Relaxed structures from a DFT study of P on Ga's site at the As core of the 90° Shockley partial in GaAs (F-43m)

They can include metastable forms and reference structures, such as a clean host or a free molecule. Learned potentials proposed many of the starting structures, and made any amorphous part.

The defect in the dipole's cell (As288Ga287P, charge -3, net moment 1 μB), relaxed in r2SCAN:
576
Lattice="19.6274 -19.6999 0.0151 21.968 19.6999 -0.0305 0 0 16.0337" pbc="T T T"
As 20.437 -16.838 0.02
Ga 22.725 -16.013 0.016
As 22.624 -13.56 0.008
As 15.701 -13.523 0.013
Ga 18.013 -12.713 0.013
As 17.971 -10.252 0.008
As 10.987 -10.246 0.02
Ga 20.287 -9.445 0.005
As 20.308 -6.988 0.003
Ga 22.625 -6.173 -0.002
Ga 29.434 -6.222 0.012
Ga 8.588 -6.118 0.017
As 29.426 -3.803 0.024
As 8.493 -3.662 0.019
As 36.171 -3.729 0.022
Ga 3.8 -2.878 0.019
Ga 25.057 -2.891 -0.007
As 18.525 -0.43 -0.002
As 38.157 -0.423 -0.004
Ga 28.018 0.32 0.026
Ga 1.112 0.403 0.032
Ga 20.857 0.401 -0.009
Ga 35.822 0.419 -0.003
As 21.187 2.849 0.005
As 28.285 2.792 -0.007
As 35.476 2.877 0.002
Ga 23.555 3.644 0.036
Ga 37.778 3.714 -0.012
Ga 16.655 3.757 -0.002
As 23.621 6.115 0.009
As 30.648 6.062 0.029
As 16.719 6.193 -0.001
Ga 25.958 6.931 0.018
Ga 19.018 6.991 -0.005
Ga 32.963 6.962 0.006
As 19.023 9.44 -0.004
As 25.963 9.405 0
Ga 14.423 10.229 0.005
Ga 28.283 10.245 0.006
Ga 21.326 10.253 -0.006
As 14.378 12.665 0.031
As 21.273 12.71 -0.009
As 28.243 12.714 -0.007
Ga 16.65 13.52 0
Ga 23.577 13.53 -0.01
As 23.463 15.986 -0.015
Ga 18.809 16.815 -0.009
Ga 31.675 -2.89 0.112
As 3.453 -0.426 0.086
Ga 7.909 0.393 0.062
Ga 30.707 3.547 0.073
As 31.224 -0.512 0.28
Ga 13.879 0.627 0.267
Ga 11.641 0.615 1.304
Ga 12.171 -6.043 1.942
As 12.228 -3.563 1.851
As 10.979 2.937 1.896
Ga 8.712 7.011 1.942
As 16.989 -16.817 2.027
Ga 19.288 -15.999 2.026
As 19.175 -13.545 2.018
As 26.054 -13.515 1.988
Ga 14.524 -12.697 2.021
Ga 21.477 -12.735 2.012
As 21.428 -10.285 2.007
As 28.308 -10.262 1.981
As 14.489 -10.224 2.012
Ga 23.729 -9.466 2.003
Ga 30.612 -9.475 1.995
Ga 9.826 -9.381 2.028
Ga 16.813 -9.418 2.014
As 30.582 -7.052 2
As 16.83 -6.955 2.017
As 23.735 -7.026 2.002
As 9.824 -6.889 2.016
Ga 19.162 -6.158 2.007
Ga 26.044 -6.234 1.987
Ga 32.859 -6.212 2.046
As 26.096 -3.808 1.992
As 5.016 -3.68 2.031
As 19.273 -3.7 2.01
Ga 21.61 -2.883 1.989
Ga 28.355 -2.891 2.037
Ga 35.027 -2.889 2.032
Ga 14.67 -2.804 1.976
As 21.963 -0.439 1.991
As 34.76 -0.435 2.024
Ga 24.353 0.34 1.952
Ga 17.492 0.411 2.024
Ga 39.282 0.426 1.989
As 24.754 2.796 2.02
As 4.246 2.862 2.006
As 17.734 2.869 1.999
Ga 6.5 3.747 1.963
Ga 20.049 3.685 2.001
Ga 34.266 3.689 2.016
Ga 13.222 3.829 1.965
As 20.146 6.146 1.997
As 27.146 6.089 2.006
As 13.277 6.248 1.994
As 34.182 6.164 2.004
Ga 29.487 6.929 2.031
Ga 15.581 7.001 2.001
Ga 22.467 6.958 2.002
As 15.575 9.438 2.009
As 22.482 9.424 1.998
As 29.48 9.424 2.004
Ga 17.867 10.254 1.999
Ga 24.798 10.251 1.998
As 17.815 12.702 1.997
As 24.758 12.716 1.996
Ga 20.104 13.526 1.995
Ga 27.075 13.557 2.001
As 19.987 15.979 1.988
Ga 22.27 16.807 1.987
As 21.969 19.266 1.993
As 32.792 -3.784 2.087
Ga 7.335 -2.797 2.067
As 15.2 -0.395 2.054
Ga 4.65 0.414 2.074
As 31.982 2.79 2.083
Ga 27.191 3.593 2.081
As 28.793 -0.483 2.227
As 7.034 -0.343 2.208
Ga 32.388 0.313 2.215
As 11.749 -0.359 3.631
Ga 11.179 -2.747 3.913
Ga 9.867 3.802 3.926
As 9.856 6.232 3.939
As 20.446 -16.833 4.032
Ga 22.736 -16.007 4.029
As 22.626 -13.557 4.018
As 15.701 -13.531 4.027
Ga 18.01 -12.727 4.025
Ga 24.916 -12.731 4.008
As 17.96 -10.274 4.017
As 24.867 -10.289 4.006
As 11.015 -10.205 4.029
Ga 20.27 -9.479 4.014
Ga 27.163 -9.479 3.993
Ga 13.326 -9.353 4.009
As 27.152 -7.054 4
As 20.271 -7.035 4.01
As 13.324 -6.872 3.985
Ga 29.448 -6.268 4.006
Ga 22.575 -6.247 4.005
Ga 15.675 -6.096 4.021
Ga 8.665 -6.003 4.029
As 29.447 -3.864 3.991
As 22.621 -3.82 4.001
As 36.207 -3.736 4.01
As 15.76 -3.633 4.029
As 8.689 -3.495 4.035
Ga 24.925 -3.12 3.997
Ga 3.774 -2.888 4.025
Ga 18.14 -2.849 4.013
As 25.203 -0.733 3.98
As 3.446 -0.431 4.027
As 38.223 -0.418 4.008
P 27.319 0.305 3.951
Ga 1.127 0.41 4.013
Ga 14.049 0.401 4.042
Ga 20.852 0.406 4.011
Ga 35.905 0.434 3.964
As 28.465 2.756 4.018
As 14.296 2.875 3.952
As 21.189 2.855 3.996
As 35.481 2.878 4.023
As 7.583 2.994 3.992
Ga 23.553 3.648 3.985
Ga 16.595 3.687 3.995
Ga 37.781 3.711 4.009
As 16.69 6.145 4.001
As 23.632 6.126 3.993
As 30.714 6.145 4.031
Ga 12.145 7.032 3.996
Ga 18.996 6.96 3.998
Ga 25.969 6.956 3.987
Ga 33.008 7.017 4.009
As 19.011 9.416 3.998
As 25.982 9.436 3.995
As 12.127 9.458 3.998
Ga 14.428 10.244 4.011
Ga 21.315 10.238 4
Ga 28.312 10.285 4.002
As 14.391 12.677 4.023
As 21.264 12.697 3.998
As 28.303 12.775 3.998
Ga 16.667 13.517 4.003
Ga 23.566 13.52 3.998
As 23.445 15.976 3.995
Ga 18.839 16.818 3.997
Ga 31.683 -2.946 4.104
As 18.501 -0.408 4.069
Ga 30.751 3.654 4.06
As 31.316 -0.549 4.288
Ga 8.071 0.604 4.296
Ga 10.31 0.6 5.332
As 28.682 -0.453 5.71
Ga 28.352 -2.877 5.914
As 10.953 2.921 5.906
Ga 27.145 3.65 5.89
As 16.988 -16.825 6.049
Ga 19.288 -16.003 6.042
As 19.175 -13.548 6.033
As 26.053 -13.512 6.026
Ga 14.519 -12.705 6.029
Ga 21.478 -12.736 6.027
As 21.429 -10.284 6.021
As 28.313 -10.264 5.996
As 14.485 -10.233 6.011
Ga 23.731 -9.462 6.011
Ga 30.609 -9.461 6.018
Ga 9.823 -9.385 6.031
Ga 16.81 -9.43 6.021
As 16.832 -6.97 6.013
As 23.737 -7.021 6.011
As 30.594 -7.036 6.016
As 9.821 -6.894 6.033
Ga 19.161 -6.168 6.015
Ga 26.049 -6.229 6.012
Ga 12.165 -6.046 6.01
As 26.099 -3.802 6.009
As 4.99 -3.71 6.021
As 19.271 -3.713 6.011
As 12.214 -3.559 6.008
Ga 21.603 -2.894 6.01
Ga 35.066 -2.914 6.008
Ga 7.294 -2.817 6.019
As 34.851 -0.452 5.952
As 21.941 -0.448 6.002
Ga 24.273 0.365 5.958
Ga 39.324 0.421 6.01
As 24.729 2.812 5.959
As 4.242 2.867 6.023
As 17.711 2.865 6.005
Ga 6.506 3.748 6.023
Ga 13.244 3.72 5.966
Ga 20.041 3.674 5.994
Ga 34.268 3.677 6.048
As 20.141 6.138 6
As 27.125 6.127 5.987
As 13.266 6.17 5.983
As 34.177 6.153 6.014
Ga 22.465 6.947 5.991
Ga 29.47 6.947 6.003
Ga 8.717 7.002 5.96
Ga 15.563 6.977 6.003
As 15.568 9.422 6.012
As 22.478 9.413 6
As 29.472 9.436 6.01
Ga 17.867 10.234 6.002
Ga 24.794 10.237 5.998
As 17.822 12.681 5.999
As 24.747 12.7 6
Ga 20.108 13.52 6.006
Ga 27.061 13.534 5.997
As 19.997 15.975 6.003
Ga 22.281 16.81 6.007
As 22.027 19.276 6.015
Ga 32.883 -6.233 6.051
As 32.834 -3.807 6.078
Ga 14.623 -2.776 6.057
As 6.749 -0.406 6.101
Ga 4.468 0.403 6.068
Ga 17.313 0.421 6.067
As 31.967 2.794 6.1
As 14.919 -0.327 6.194
Ga 32.525 0.354 6.215
As 10.197 -0.387 7.641
Ga 27.678 0.395 7.802
Ga 10.801 -2.775 7.917
Ga 35.916 0.377 7.949
Ga 9.884 3.77 7.925
As 20.448 -16.836 8.049
Ga 22.734 -16.007 8.04
As 22.634 -13.551 8.031
As 15.691 -13.536 8.038
Ga 18.006 -12.719 8.037
Ga 24.915 -12.689 8.019
As 10.977 -10.262 8.037
As 17.965 -10.259 8.029
As 24.881 -10.25 8.016
Ga 13.305 -9.423 8.017
Ga 20.282 -9.448 8.024
Ga 27.186 -9.447 8.003
As 20.301 -6.992 8.023
As 27.196 -7.008 8.012
As 13.337 -6.947 7.993
Ga 22.617 -6.175 8.014
Ga 29.484 -6.155 7.995
Ga 8.586 -6.117 8.037
Ga 15.682 -6.145 8.019
As 36.205 -3.782 8.005
As 8.491 -3.661 8.039
As 15.802 -3.688 8.014
As 22.717 -3.721 8.015
As 29.503 -3.694 7.954
Ga 3.802 -2.882 8.044
Ga 18.158 -2.875 8.018
Ga 25.034 -2.897 7.994
As 25.341 -0.451 7.977
As 18.51 -0.432 8.013
As 38.227 -0.44 8.011
Ga 20.834 0.406 7.991
As 28.176 2.825 7.971
As 35.472 2.824 8.04
As 7.641 2.873 8.002
As 21.18 2.852 7.995
As 14.373 3.004 8.004
Ga 23.546 3.648 7.958
Ga 30.601 3.561 8.038
Ga 37.77 3.703 8.029
Ga 16.658 3.757 8.01
As 23.617 6.119 7.993
As 30.613 6.069 8.017
As 9.852 6.202 7.958
As 16.72 6.195 8.01
Ga 25.95 6.941 7.991
Ga 32.942 6.939 8.009
Ga 12.147 6.989 7.985
Ga 19.021 6.988 8.007
As 12.133 9.418 7.99
As 19.023 9.438 8.012
As 25.958 9.412 8.007
Ga 14.427 10.227 8.02
Ga 21.329 10.247 8.008
Ga 28.281 10.244 8.014
As 14.386 12.662 8.046
As 21.274 12.704 8.012
As 28.242 12.713 8.009
Ga 16.672 13.48 8.003
Ga 23.579 13.524 8.011
As 23.465 15.981 8.012
Ga 18.832 16.794 8.011
Ga 31.829 -2.996 8.148
As 3.466 -0.428 8.12
Ga 1.133 0.405 8.082
Ga 7.908 0.393 8.081
Ga 13.885 0.624 8.284
As 32.383 -0.614 8.591
Ga 11.645 0.612 9.319
As 34.645 -0.596 9.796
As 28.686 -0.464 9.849
As 12.224 -3.57 9.871
As 10.984 2.934 9.912
Ga 19.295 -15.998 10.05
As 19.177 -13.544 10.037
As 26.057 -13.516 10.006
Ga 14.468 -12.758 10.038
Ga 21.48 -12.726 10.031
As 14.459 -10.271 10.029
As 21.437 -10.272 10.024
As 28.309 -10.269 10.001
Ga 30.61 -9.489 9.998
Ga 9.814 -9.399 10.043
Ga 16.79 -9.443 10.033
Ga 23.738 -9.444 10.021
As 30.582 -7.063 9.989
As 16.82 -6.974 10.036
As 23.754 -6.996 10.015
As 9.818 -6.903 10.034
Ga 19.155 -6.164 10.027
Ga 26.06 -6.184 10.006
Ga 12.163 -6.053 9.962
As 19.27 -3.704 10.033
As 26.137 -3.734 9.995
Ga 35.063 -3.009 10.015
Ga 21.607 -2.875 10.017
Ga 28.441 -2.921 9.985
Ga 14.664 -2.808 9.998
As 21.9 -0.425 10.017
Ga 17.494 0.411 10.046
Ga 24.241 0.408 9.979
Ga 39.257 0.414 10.037
As 24.648 2.848 10.002
As 4.253 2.86 10.027
As 17.74 2.869 10.013
Ga 34.149 3.548 10.022
Ga 27.033 3.649 9.997
Ga 6.504 3.745 9.982
Ga 20.058 3.684 10.01
Ga 13.227 3.826 9.983
As 20.148 6.145 10.013
As 27.1 6.122 10.011
As 34.103 6.06 10.011
As 13.281 6.245 10.011
Ga 29.452 6.918 10.03
Ga 8.714 7.004 9.96
Ga 15.586 6.997 10.017
Ga 22.471 6.95 10.006
As 15.577 9.434 10.027
As 22.483 9.416 10.014
As 29.466 9.414 10.02
Ga 17.87 10.247 10.021
Ga 24.799 10.243 10.016
As 17.813 12.695 10.025
As 24.758 12.709 10.018
Ga 20.104 13.515 10.019
Ga 27.074 13.55 10.021
As 19.984 15.968 10.019
Ga 22.267 16.802 10.014
As 21.952 19.261 10.031
As 16.996 -16.827 10.051
Ga 32.871 -6.288 10.095
As 5.018 -3.686 10.054
Ga 7.335 -2.8 10.087
As 15.202 -0.399 10.075
Ga 4.658 0.412 10.103
As 31.705 2.744 10.103
As 32.813 -3.867 10.178
As 7.038 -0.345 10.23
Ga 30.957 0.362 10.311
As 11.752 -0.362 11.648
Ga 11.177 -2.75 11.931
Ga 27.624 0.371 11.874
Ga 9.871 3.796 11.942
As 20.454 -16.837 12.048
Ga 22.742 -16.008 12.046
As 15.678 -13.553 12.038
As 22.627 -13.557 12.034
Ga 17.998 -12.73 12.036
Ga 24.916 -12.733 12.024
As 10.978 -10.268 12.041
As 17.965 -10.27 12.031
As 24.863 -10.29 12.02
Ga 20.282 -9.453 12.027
Ga 27.157 -9.486 12.007
Ga 13.297 -9.394 12.023
As 27.142 -7.059 12.009
As 20.309 -6.996 12.023
As 13.309 -6.903 12.001
Ga 29.448 -6.327 12.002
Ga 22.622 -6.168 12.016
Ga 15.663 -6.113 12.038
Ga 8.664 -6.01 12.045
As 29.417 -3.92 11.98
As 22.73 -3.715 12.011
As 15.754 -3.646 12.047
Ga 3.772 -2.891 12.045
Ga 18.136 -2.854 12.036
Ga 25.048 -2.895 11.998
As 3.439 -0.435 12.048
As 25.312 -0.443 11.987
As 38.044 -0.434 11.979
Ga 1.116 0.404 12.04
Ga 35.634 0.391 11.979
As 28.162 2.8 12.025
As 35.419 2.848 12.018
As 14.302 2.875 11.971
As 21.175 2.858 12.025
As 7.588 2.99 12.009
Ga 16.605 3.685 12.014
Ga 23.524 3.674 12.025
Ga 37.752 3.684 12.006
As 16.695 6.142 12.019
As 23.619 6.139 12.022
As 9.859 6.225 11.954
Ga 32.944 6.933 12.022
Ga 12.144 7.029 12.01
Ga 19.001 6.958 12.021
Ga 25.957 6.953 12.028
As 19.011 9.415 12.024
As 25.979 9.431 12.022
As 12.123 9.455 12.01
Ga 14.431 10.217 12.04
Ga 21.318 10.229 12.022
Ga 28.309 10.274 12.025
As 21.263 12.69 12.023
As 28.303 12.765 12.018
Ga 16.657 13.507 12.034
Ga 23.565 13.514 12.019
As 23.444 15.971 12.017
Ga 18.809 16.814 12.014
As 36.179 -3.743 12.06
As 8.689 -3.501 12.052
As 18.494 -0.41 12.1
Ga 14.05 0.401 12.062
Ga 20.842 0.409 12.059
Ga 30.585 3.589 12.106
As 30.605 6.082 12.065
As 14.39 12.644 12.075
Ga 31.631 -3.031 12.176
Ga 8.077 0.602 12.315
As 31.082 -0.635 12.599
Ga 10.314 0.599 13.349
As 28.804 -0.643 13.748
As 10.956 2.92 13.924
As 16.976 -16.828 14.041
Ga 19.281 -16.009 14.044
As 19.169 -13.551 14.041
As 26.052 -13.518 14.04
Ga 14.511 -12.707 14.041
Ga 21.473 -12.736 14.037
As 21.426 -10.281 14.033
As 28.308 -10.275 14.007
As 14.483 -10.236 14.024
Ga 23.727 -9.459 14.022
Ga 30.603 -9.468 14.033
Ga 9.817 -9.401 14.047
Ga 16.811 -9.429 14.033
As 16.84 -6.968 14.026
As 23.734 -7.014 14.021
As 30.568 -7.045 14.043
As 9.819 -6.906 14.046
Ga 19.173 -6.16 14.027
Ga 26.038 -6.218 14.014
Ga 12.161 -6.053 14.023
As 26.086 -3.778 14.009
As 4.992 -3.713 14.037
As 19.293 -3.706 14.022
As 12.211 -3.565 14.022
Ga 28.391 -3.051 13.987
Ga 21.632 -2.878 14.022
Ga 7.296 -2.819 14.034
As 34.683 -0.458 14.048
As 21.98 -0.435 14.037
Ga 24.322 0.393 14.046
Ga 39.215 0.408 13.997
As 24.667 2.842 14.037
As 4.244 2.864 14.038
As 17.714 2.864 14.031
Ga 6.507 3.745 14.037
Ga 13.245 3.724 13.983
Ga 20.046 3.674 14.033
Ga 34.235 3.684 14.046
As 20.141 6.137 14.028
As 27.111 6.112 14.039
As 13.265 6.174 14.001
As 34.162 6.153 14.027
Ga 22.466 6.943 14.035
Ga 8.717 6.993 13.973
Ga 15.566 6.969 14.024
As 15.571 9.411 14.039
As 22.479 9.409 14.028
As 29.466 9.423 14.038
Ga 17.862 10.242 14.027
Ga 24.796 10.232 14.028
As 17.81 12.695 14.034
As 24.748 12.696 14.02
Ga 20.099 13.527 14.023
Ga 27.062 13.531 14.014
As 19.979 15.985 14.021
Ga 22.265 16.815 14.018
As 21.955 19.275 14.009
Ga 32.855 -6.244 14.083
Ga 35.003 -2.914 14.058
Ga 14.619 -2.778 14.072
As 6.752 -0.408 14.115
Ga 4.472 0.401 14.08
Ga 17.31 0.421 14.095
As 31.927 2.804 14.087
Ga 27.049 3.631 14.053
Ga 29.455 6.932 14.069
As 32.778 -3.816 14.154
As 14.915 -0.328 14.216
Ga 32.377 0.373 14.394
As 10.198 -0.388 15.657
Ga 10.802 -2.775 15.932
Ga 9.883 3.772 15.941
Ga 24.904 -12.704 16.031
As 24.863 -10.27 16.027
Ga 27.165 -9.477 16.01
Ga 13.316 -9.411 16.032
As 27.153 -7.051 16.015
As 13.344 -6.937 16.006
Ga 15.69 -6.138 16.031
As 15.81 -3.682 16.024
As 22.734 -3.718 16.027
Ga 18.168 -2.872 16.028
As 25.532 -0.47 15.971
As 7.641 2.874 16.019
As 14.37 3.007 16.022
As 9.85 6.204 15.974
Ga 12.144 6.996 16.003
As 12.127 9.427 16.012
